Zr3NbSe8 (P-6m2)

Zr3NbSe8 was modelled from Mo3VSe8 (P-6m2; itself a constructed crystal) by replacing V by Nb, then replacing Mo by Zr.

How was it computed?
The geometry is from r2SCAN+D3(BJ) (VASP, 450 eV cutoff) under symmetry constraints. Single-point runs followed with the hybrid HSE06+D3(BJ) (VASP) and r2SCAN (VASP). Values from rev-vdW-DF2 (VASP) follow a separate relaxation.

Computing times, on virtual CPUs of a shared AMD EPYC server
Method | k-points | One run
r2SCAN+D3(BJ) (VASP) | 10×10×1 | not given
r2SCAN+D3(BJ) (GPAW) | 10×10×1 | 6.3 min on 6 CPUs
rev-vdW-DF2 (VASP) | 10×10×1 | not given
MS-PBEl (VASP) | 10×10×1 | not given
r2SCAN (VASP) | 10×10×1 | not given
HSE06+D3(BJ) (VASP) | 10×10×1 | not given
One run is the wall time to compute the 12-atom cell from scratch, at fixed geometry with those k-points, plus any analysis of its bands, orbitals and charges, which differs between methods. HSE06+D3(BJ) (VASP) takes its exact exchange from every second k-point along each axis.

HSE06+D3(BJ) tends to make a metal's bands too wide and its moments too large, so a GGA is often nearer to measurement. The density of states is a broadened average over interpolated bands, and can be 20% or more from the value at the Fermi level itself.

What does the calculation predict?
Method | Formation energy (eV/atom) | Volume per atom (Å³) | Density of states within 0.4 eV of E_F (states/eV per atom)
r2SCAN+D3(BJ) | −1.286 | 24.27 | 0.45
HSE06+D3(BJ) | n/a | n/a | 0.24
rev-vdW-DF2 | −1.119 | 23.88 | 0.57
r2SCAN | n/a | n/a | 0.52

It has no band gap in r2SCAN+D3(BJ), and the states at the Fermi level are mainly Nb d and Zr d. It has none in HSE06+D3(BJ) either. The tight-binding model GFN1-xTB disagrees on the density of states within 0.4 eV of E_F, giving 1.00 states/eV per atom.

Where are the atoms?
The crystal is hexagonal, P-6m2 (No. 187), with a = 3.634 Å, c = 25.470 Å. Its sites are Nb 1a (0, 0, 0); Se 2g (0, 0, 0.4337), 2h (1/3, 2/3, 0.0629), 2i (2/3, 1/3, 0.1795), 2i (2/3, 1/3, 0.3120); Zr 1d (1/3, 2/3, 1/2), 2g (0, 0, 0.2455).